Relaxed crystal structures

CuMgOF2 (P63/mmc), relaxed in r2SCAN:
{"group": "P6_3/mmc", "cell": {"a": 3.123, "c": 16.855}, "sites": [["Cu", "2c", "1/3", "2/3", 0.25], ["Mg", "2a", 0, 0, 0], ["O", "2d", "1/3", "2/3", 0.75], ["F", "4f", "1/3", "2/3", 0.554]]}

CuMgOF2 (P1), relaxed in r2SCAN:
{"group": "P1", "cell": {"a": 4.988, "b": 3, "c": 7.495, "alpha": 90.41, "beta": 90.92, "gamma": 89.05}, "sites": [["Cu", "1a", 0, 0.05, 0.99], ["Cu", "1a", 0.498, 0.5041, 0.8125], ["Mg", "1a", 0.4793, 0.4857, 0.3023], ["Mg", "1a", 0.9901, 0.9966, 0.5984], ["O", "1a", 0.2535, 1.0083, 0.8058], ["O", "1a", 0.7446, 0.9992, 0.8028], ["F", "1a", 0.7757, 0.4592, 0.1389], ["F", "1a", 0.2866, 0.9906, 0.185], ["F", "1a", 0.6544, 0.9824, 0.4408], ["F", "1a", 0.1527, 0.4911, 0.4793]]}

CuMgOF2 (Pnnm), relaxed in r2SCAN:
{"group": "Pnnm", "cell": {"a": 4.991, "b": 15.62, "c": 2.922}, "sites": [["Cu", "2a", 0, 0, 0], ["Cu", "2c", 0, 0.5, 0], ["Mg", "4g", 0.4888, 0.181, 0], ["O", "4g", 0.3193, 0.9466, 0], ["F", "4g", 0.2211, 0.6326, 0], ["F", "4g", 0.2224, 0.2781, 0]]}

CuMgOF2 (P1), relaxed in r2SCAN:
{"group": "P1", "cell": {"a": 4.753, "b": 3.123, "c": 57.075, "alpha": 89.14, "beta": 87.64, "gamma": 90}, "sites": [["Cu", "1a", 0.209, 0.645, 0.023], ["Cu", "1a", 0.7139, 0.115, 0.0244], ["Cu", "1a", 0.1416, 0.0988, 0.0694], ["Cu", "1a", 0.6405, 0.5971, 0.0696], ["Cu", "1a", 0.0825, 0.5937, 0.1156], ["Cu", "1a", 0.5844, 0.0937, 0.1156], ["Cu", "1a", 1.0391, 0.0676, 0.1617], ["Cu", "1a", 0.5408, 0.5678, 0.1617], ["Cu", "1a", 1.0156, 0.5723, 0.208], ["Cu", "1a", 0.5173, 0.072, 0.208], ["Cu", "1a", 1.0114, 0.0472, 0.2541], ["Cu", "1a", 0.5134, 0.5472, 0.2541], ["Cu", "1a", 1.0229, 0.5425, 0.3003], ["Cu", "1a", 0.5219, 0.0442, 0.3001], ["Cu", "1a", 0.5494, 0.5258, 0.3454], ["Cu", "1a", 0.0432, -0.0043, 0.3467], ["O", "1a", -0.0014, -0.0285, 0.0016], ["O", "1a", 0.9242, 0.8038, 0.047], ["O", "1a", 0.421, 0.3233, 0.0458], ["O", "1a", 0.8602, 0.8815, 0.0925], ["O", "1a", 0.3598, 0.3811, 0.0925], ["O", "1a", 0.8081, 0.8098, 0.1386], ["O", "1a", 0.3081, 0.3096, 0.1386], ["O", "1a", 0.7735, 0.8206, 0.1848], ["O", "1a", 0.2736, 0.3206, 0.1848], ["O", "1a", 0.761, 0.8288, 0.2311], ["O", "1a", 0.261, 0.329, 0.2311], ["O", "1a", 0.7652, 0.7616, 0.2772], ["O", "1a", 0.2648, 0.262, 0.2772], ["O", "1a", 0.2782, 0.3166, 0.3239], ["O", "1a", 0.7826, -0.164, 0.3227], ["O", "1a", 0.8112, 0.67, 0.3682], ["Mg", "1a", 0.6722, 0.1526, 0.3906], ["Mg", "1a", 1.1558, 0.6413, 0.4295], ["Mg", "1a", 0.6346, 0.1305, 0.4687], ["Mg", "1a", 1.1159, 0.6197, 0.508], ["Mg", "1a", 0.5963, 0.1089, 0.5473], ["Mg", "1a", 1.0771, 0.598, 0.5866], ["Mg", "1a", 0.5577, 0.0872, 0.6259], ["Mg", "1a", 1.0383, 0.5764, 0.6652], ["Mg", "1a", 0.5189, 0.0655, 0.7045], ["Mg", "1a", 0.9995, 0.5547, 0.7438], ["Mg", "1a", 0.4801, 0.0438, 0.7831], ["Mg", "1a", 0.9606, 0.5329, 0.8225], ["Mg", "1a", 0.4414, 0.022, 0.8618], ["Mg", "1a", 0.9213, 0.5111, 0.901], ["Mg", "1a", 0.4038, 0.0003, 0.9403], ["Mg", "1a", 0.8818, 0.4889, 0.9792], ["F", "1a", 1.3343, 0.1798, 0.369], ["F", "1a", 0.4881, 0.648, 0.4075], ["F", "1a", 0.9813, 0.1459, 0.4127], ["F", "1a", 0.3309, 0.1369, 0.4458], ["F", "1a", 0.8302, 0.635, 0.4525], ["F", "1a", 0.439, 0.6261, 0.4848], ["F", "1a", 0.9345, 0.1241, 0.492], ["F", "1a", 0.2974, 0.1153, 0.524], ["F", "1a", 0.7941, 0.6133, 0.5313], ["F", "1a", 0.3986, 0.6045, 0.5632], ["F", "1a", 0.8948, 0.1024, 0.5707], ["F", "1a", 0.2594, 0.0936, 0.6025], ["F", "1a", 0.7557, 0.5916, 0.61], ["F", "1a", 0.3596, 0.5828, 0.6418], ["F", "1a", 0.8559, 0.0807, 0.6493], ["F", "1a", 0.2207, 0.072, 0.6811], ["F", "1a", 0.717, 0.5699, 0.6886], ["F", "1a", 0.3208, 0.5611, 0.7204], ["F", "1a", 0.8171, 0.0591, 0.7279], ["F", "1a", 0.1819, 0.0503, 0.7598], ["F", "1a", 0.6781, 0.5482, 0.7672], ["F", "1a", 0.2821, 0.5394, 0.7991], ["F", "1a", 0.7786, 0.0373, 0.8065], ["F", "1a", 0.1426, 0.0285, 0.8384], ["F", "1a", 0.6387, 0.5264, 0.8458], ["F", "1a", 0.2442, 0.5175, 0.8778], ["F", "1a", 0.7416, 0.0155, 0.885], ["F", "1a", 0.1009, 0.0066, 0.9173], ["F", "1a", 0.595, 0.5047, 0.9239], ["F", "1a", 0.2127, 0.4956, 0.9571], ["F", "1a", 0.7143, -0.0065, 0.9623], ["F", "1a", 0.5225, 0.4617, 1.0008]]}

CuMgOF2 (P1), relaxed in r2SCAN:
{"group": "P1", "cell": {"a": 4.972, "b": 2.98, "c": 59.097, "alpha": 92.86, "beta": 90.25, "gamma": 90.32}, "sites": [["Cu", "1a", 0.103, 0.25, 0.0484], ["Cu", "1a", 0.1045, 0.302, 0.0979], ["Cu", "1a", 0.1049, 0.3537, 0.1472], ["Cu", "1a", 0.6047, -0.1207, 0.1721], ["Cu", "1a", 0.6035, -0.0728, 0.2217], ["Cu", "1a", 0.6008, 0.98, 0.2711], ["Cu", "1a", 0.5959, 1.0342, 0.3206], ["Cu", "1a", 1.0775, -0.3566, 0.3942], ["Cu", "1a", 0.5992, 0.7248, 0.0249], ["Cu", "1a", 0.6039, 0.7761, 0.0733], ["Cu", "1a", 0.6048, -0.1719, 0.1227], ["Cu", "1a", 1.1043, 0.4033, 0.1969], ["Cu", "1a", 1.1025, 0.4533, 0.2465], ["Cu", "1a", 0.0988, 0.5072, 0.2957], ["Cu", "1a", 0.0924, 0.5605, 0.3453], ["Cu", "1a", 0.5868, 0.0868, 0.3702], ["O", "1a", 0.3539, 0.2184, 0.0238], ["O", "1a", 0.8472, 0.2298, 0.0238], ["O", "1a", 0.3568, 0.2705, 0.0733], ["O", "1a", 0.8511, 0.2818, 0.0732], ["O", "1a", 0.3577, 0.3227, 0.1228], ["O", "1a", -0.1482, 0.3335, 0.1226], ["O", "1a", 0.8532, 0.3822, 0.172], ["O", "1a", 0.3562, 0.377, 0.1722], ["O", "1a", 0.8519, 0.4298, 0.2215], ["O", "1a", 0.3551, 0.4241, 0.2219], ["O", "1a", 0.8479, 0.4852, 0.2709], ["O", "1a", 0.3537, 0.4748, 0.2714], ["O", "1a", 0.8445, 0.5363, 0.3202], ["O", "1a", 0.3473, 0.5331, 0.3209], ["O", "1a", -0.167, 0.5877, 0.3693], ["O", "1a", 0.34, 0.5855, 0.3706], ["Mg", "1a", 0.5529, 0.1342, 0.4338], ["Mg", "1a", 1.0529, -0.3295, 0.4711], ["Mg", "1a", 0.5555, 0.2078, 0.5088], ["Mg", "1a", 1.0572, -0.2551, 0.5464], ["Mg", "1a", 0.5596, 0.2822, 0.584], ["Mg", "1a", 1.0613, -0.1807, 0.6217], ["Mg", "1a", 0.5637, 0.3567, 0.6593], ["Mg", "1a", 1.0654, -0.1062, 0.697], ["Mg", "1a", 0.5678, 0.4311, 0.7346], ["Mg", "1a", 1.0695, -0.0318, 0.7722], ["Mg", "1a", 0.572, 0.5055, 0.8099], ["Mg", "1a", 1.0736, 0.0426, 0.8475], ["Mg", "1a", 0.5761, 0.58, 0.8852], ["Mg", "1a", 1.0777, 0.1171, 0.9228], ["Mg", "1a", 0.5807, 0.6543, 0.9604], ["Mg", "1a", 1.0945, 0.1918, 0.9984], ["F", "1a", 0.3622, 0.62, 0.4178], ["F", "1a", -0.1545, 0.096, 0.4113], ["F", "1a", 0.2367, 0.1558, 0.4554], ["F", "1a", -0.2667, 0.6493, 0.45], ["F", "1a", 0.871, 0.1858, 0.4874], ["F", "1a", 0.3694, -0.3085, 0.493], ["F", "1a", 0.7398, -0.2755, 0.525], ["F", "1a", 0.2417, 0.2301, 0.5307], ["F", "1a", 0.8745, 0.2603, 0.5626], ["F", "1a", 0.3733, -0.234, 0.5683], ["F", "1a", 0.7441, -0.2011, 0.6002], ["F", "1a", 0.2459, 0.3046, 0.606], ["F", "1a", 0.8785, 0.3347, 0.6379], ["F", "1a", 0.3774, -0.1596, 0.6436], ["F", "1a", 0.7482, -0.1266, 0.6755], ["F", "1a", 0.25, 0.379, 0.6813], ["F", "1a", 0.8826, 0.4091, 0.7132], ["F", "1a", 0.3815, -0.0852, 0.7189], ["F", "1a", 0.7523, -0.0522, 0.7508], ["F", "1a", 0.2541, 0.4534, 0.7565], ["F", "1a", 0.8868, 0.4836, 0.7884], ["F", "1a", 0.3856, -0.0108, 0.7942], ["F", "1a", 0.7565, 0.0222, 0.8261], ["F", "1a", 0.2582, 0.5279, 0.8318], ["F", "1a", 0.8908, 0.558, 0.8637], ["F", "1a", 0.3897, 0.0637, 0.8695], ["F", "1a", 0.7608, 0.0966, 0.9013], ["F", "1a", 0.2626, 0.6023, 0.9071], ["F", "1a", 0.8945, 0.6324, 0.9389], ["F", "1a", 0.3941, 0.1381, 0.9448], ["F", "1a", 0.7636, 0.171, 0.9768], ["F", "1a", 0.2532, 0.6767, 0.9819]]}

CuMgOF2 (P2/m), relaxed in r2SCAN:
{"group": "P2/m", "cell": {"a": 6.35, "b": 2.981, "c": 45.087, "beta": 88.59}, "sites": [["Cu", "2m", 0.1326, 0, 0.0256], ["Cu", "2m", 0.3979, 0, 0.0769], ["Cu", "2m", 0.6611, 0, 0.1283], ["Cu", "2m", 0.9258, 0, 0.1796], ["Cu", "2n", 0.6327, 0.5, 0.0256], ["Cu", "2n", 0.898, 0.5, 0.077], ["Cu", "2n", 0.1645, 0.5, 0.1286], ["Cu", "2n", 0.4152, 0.5, 0.1803], ["O", "2m", 0.4367, 0, 0.0347], ["O", "2m", 0.8288, 0, 0.0166], ["O", "2m", 0.7025, 0, 0.0862], ["O", "2m", 0.0939, 0, 0.0678], ["O", "2m", 0.9686, 0, 0.1379], ["O", "2m", 0.3582, 0, 0.119], ["O", "2m", 0.2243, 0, 0.193], ["O", "2m", 0.6157, 0, 0.1699], ["Mg", "2m", 0.2622, 0, 0.2399], ["Mg", "2m", 0.7674, 0, 0.3191], ["Mg", "2m", 0.2623, 0, 0.3892], ["Mg", "2m", 0.7543, 0, 0.4641], ["Mg", "2n", 0.769, 0.5, 0.2477], ["Mg", "2n", 0.2697, 0.5, 0.3153], ["Mg", "2n", 0.7626, 0.5, 0.3913], ["Mg", "2n", 0.2547, 0.5, 0.4627], ["F", "2n", 0.0736, 0.5, 0.248], ["F", "2n", 0.4702, 0.5, 0.2382], ["F", "2m", 0.7439, 0, 0.2754], ["F", "2m", 0.8117, 0, 0.2198], ["F", "2n", 0.57, 0.5, 0.3203], ["F", "2n", 0.9657, 0.5, 0.3152], ["F", "2m", 0.2537, 0, 0.3449], ["F", "2m", 0.2901, 0, 0.2862], ["F", "2n", 0.065, 0.5, 0.3913], ["F", "2n", 0.4609, 0.5, 0.3886], ["F", "2m", 0.7516, 0, 0.42], ["F", "2m", 0.7765, 0, 0.3624], ["F", "2n", 0.5565, 0.5, 0.4647], ["F", "2n", 0.9523, 0.5, 0.4626], ["F", "2m", 0.2447, 0, 0.4919], ["F", "2m", 0.2652, 0, 0.4338]]}

CuMgOF2 (Cc), relaxed in r2SCAN:
{"group": "Cc", "cell": {"a": 8.577, "b": 5.421, "c": 5.696, "beta": 125.58}, "sites": [["Cu", "4a", 0, 0.2423, 0], ["Mg", "4a", 0.2039, 0.2929, 0.6145], ["O", "4a", 0.2452, 0.3787, 0.2993], ["F", "4a", 0.0998, 0.0735, 0.7788], ["F", "4a", 0.4373, 0.1053, 0.827]]}

CuMgOF2 (P2/m), relaxed in r2SCAN:
{"group": "P2/m", "cell": {"a": 6.217, "b": 2.989, "c": 11.857, "beta": 105.36}, "sites": [["Cu", "2m", 0.1851, 0, 0.1032], ["Cu", "2n", 0.6731, 0.5, 0.1021], ["O", "2m", 0.5121, 0, 0.1547], ["O", "2m", 0.8506, 0, 0.0602], ["Mg", "2m", 0.6499, 0, 0.3347], ["Mg", "2n", 0.1779, 0.5, 0.3766], ["F", "2n", 0.485, 0.5, 0.3746], ["F", "2n", 0.8549, 0.5, 0.3278], ["F", "2m", 0.2068, 0, 0.4859], ["F", "2m", 0.1597, 0, 0.2632]]}

CuMgOF2 (P1), relaxed in r2SCAN:
{"group": "P1", "cell": {"a": 5.033, "b": 2.976, "c": 57.492, "alpha": 89.17, "beta": 92.34, "gamma": 90.3}, "sites": [["Cu", "1a", 0, 0, 0], ["Cu", "1a", 0.2155, 0.0765, 0.0478], ["Cu", "1a", 0.436, 0.172, 0.0954], ["Cu", "1a", 0.6552, 0.2783, 0.1429], ["Cu", "1a", 0.8745, 0.3913, 0.1902], ["Cu", "1a", 0.0944, 0.5089, 0.2375], ["Cu", "1a", 0.3122, 0.6345, 0.2851], ["Cu", "1a", 0.5404, 0.7904, 0.3309], ["Cu", "1a", 0.513, 0.4931, 0.0012], ["Cu", "1a", 0.7171, 0.5753, 0.0482], ["Cu", "1a", 0.9363, -0.3298, 0.0955], ["Cu", "1a", 0.1552, -0.2226, 0.1429], ["Cu", "1a", 0.3745, 0.8908, 0.1902], ["Cu", "1a", 0.5935, 1.0079, 0.2376], ["Cu", "1a", 0.8146, 0.1317, 0.2845], ["Cu", "1a", 1.0336, 0.2575, 0.3338], ["O", "1a", 0.3311, -0.0129, 0.0162], ["O", "1a", 0.6727, -0.0027, 0.9848], ["O", "1a", 0.5517, 0.0705, 0.0639], ["O", "1a", 0.878, 0.0812, 0.0323], ["O", "1a", 0.7724, 0.1651, 0.1115], ["O", "1a", 0.0998, 0.1749, 0.0794], ["O", "1a", 0.9915, 0.2726, 0.1589], ["O", "1a", 0.3187, 0.2821, 0.1268], ["O", "1a", 0.2109, 0.3861, 0.2063], ["O", "1a", 0.5381, 0.3955, 0.1742], ["O", "1a", 0.43, 0.5031, 0.2537], ["O", "1a", 0.7575, 0.5125, 0.2215], ["O", "1a", 0.6514, 0.6253, 0.3003], ["O", "1a", 0.9786, 0.6364, 0.2687], ["O", "1a", 0.8592, 0.742, 0.3484], ["O", "1a", 0.1992, 0.7742, 0.3168], ["Mg", "1a", 0.657, 0.6644, 0.3786], ["Mg", "1a", 0.1772, 0.1536, 0.4167], ["Mg", "1a", 0.6941, 0.6432, 0.4552], ["Mg", "1a", 0.2125, 0.1326, 0.4936], ["Mg", "1a", 0.7301, 0.622, 0.532], ["Mg", "1a", 0.2482, 0.1114, 0.5704], ["Mg", "1a", 0.7659, 0.6007, 0.6088], ["Mg", "1a", 0.2839, 0.0902, 0.6471], ["Mg", "1a", 0.8017, 0.5797, 0.6855], ["Mg", "1a", 0.3196, 0.0694, 0.7239], ["Mg", "1a", 0.8373, 0.5591, 0.7623], ["Mg", "1a", 0.3552, 0.0487, 0.8007], ["Mg", "1a", 0.8732, 0.5381, 0.8391], ["Mg", "1a", 0.3906, 0.0275, 0.8775], ["Mg", "1a", 0.9101, 0.5166, 0.9161], ["Mg", "1a", 0.4245, 0.006, 0.9543], ["F", "1a", 0.4471, 0.1612, 0.3621], ["F", "1a", 0.8565, 0.1647, 0.3939], ["F", "1a", 0.3566, 0.658, 0.4008], ["F", "1a", 0.998, 0.649, 0.4328], ["F", "1a", 0.5028, 0.147, 0.4389], ["F", "1a", 0.8862, 0.1394, 0.4714], ["F", "1a", 0.3879, 0.6378, 0.4772], ["F", "1a", 1.0363, 0.6275, 0.5099], ["F", "1a", 0.5396, 0.1259, 0.5155], ["F", "1a", 0.9211, 0.1182, 0.5483], ["F", "1a", 0.4232, 0.6166, 0.5539], ["F", "1a", 0.0725, 0.6062, 0.5867], ["F", "1a", 0.5755, 0.1046, 0.5923], ["F", "1a", 0.9568, 0.0969, 0.6251], ["F", "1a", 0.459, 0.5954, 0.6307], ["F", "1a", 0.1083, 0.5851, 0.6635], ["F", "1a", 0.6113, 0.0836, 0.6691], ["F", "1a", 0.9925, 0.0759, 0.7018], ["F", "1a", 0.4947, 0.5746, 0.7074], ["F", "1a", 0.1439, 0.5643, 0.7402], ["F", "1a", 0.6469, 0.0629, 0.7458], ["F", "1a", 1.0282, 0.0553, 0.7786], ["F", "1a", 0.5306, 0.5538, 0.7842], ["F", "1a", 0.1793, 0.5435, 0.817], ["F", "1a", 0.6819, 0.042, 0.8227], ["F", "1a", 0.0647, 0.0343, 0.8553], ["F", "1a", 0.5683, 0.5326, 0.8612], ["F", "1a", 0.2127, 0.5224, 0.8935], ["F", "1a", 0.7134, 0.0204, 0.9], ["F", "1a", 0.1075, 0.0131, 0.9314], ["F", "1a", 0.6137, 0.5111, 0.9393], ["F", "1a", 0.2234, 0.5011, 0.9694]]}

CuMgOF2 (P2/m), relaxed in r2SCAN:
{"group": "P2/m", "cell": {"a": 6.298, "b": 2.984, "c": 22.68, "beta": 90.82}, "sites": [["Cu", "2m", 0.105, 0, 0.1543], ["Cu", "2m", 0.3715, 0, 0.0513], ["Cu", "2n", 0.1322, 0.5, 0.9478], ["Cu", "2n", 0.3849, 0.5, 0.845], ["Mg", "2m", 0.2356, 0, 0.7269], ["Mg", "2m", 0.2514, 0, 0.433], ["Mg", "2n", 0.2501, 0.5, 0.5781], ["Mg", "2n", 0.2575, 0.5, 0.2902], ["O", "2m", 0.0629, 0, 0.0711], ["O", "2m", 0.1947, 0, 0.8195], ["O", "2m", 0.325, 0, 0.968], ["O", "2m", 0.4155, 0, 0.1339], ["F", "2m", 0.2171, 0, 0.2343], ["F", "2m", 0.2306, 0, 0.5194], ["F", "2m", 0.2709, 0, 0.6352], ["F", "2m", 0.2816, 0, 0.3453], ["F", "2n", 0.0481, 0.5, 0.7096], ["F", "2n", 0.0547, 0.5, 0.4227], ["F", "2n", 0.4436, 0.5, 0.7302], ["F", "2n", 0.4498, 0.5, 0.4353]]}
